Relaxed surfaces of Zr2CdN (P63/mmc)

Miller indices refer to the conventional cell with roughly a = 3.3 Å, c = 15.0 Å. A slab's termination, or an adsorbate's site, needn't be the most stable one. Unless it was free, the lattice is the bulk crystal's, which may come from another functional.

A (0001) slab with Cd beyond the crystal's formula (Cd3N2Zr4), relaxed in r2SCAN:
9
Lattice="3.3098 0 0 -1.6549 2.8663 0 0 0 29.7968" pbc="T T F"
Cd 0 1.911 7.523
Zr 1.655 0.955 9.954
N 0 0 11.183
Zr 0 1.911 12.397
Cd 1.655 0.955 14.898
Zr 0 1.911 17.4
N 0 0 18.614
Zr 1.655 0.955 19.843
Cd 0 1.911 22.273
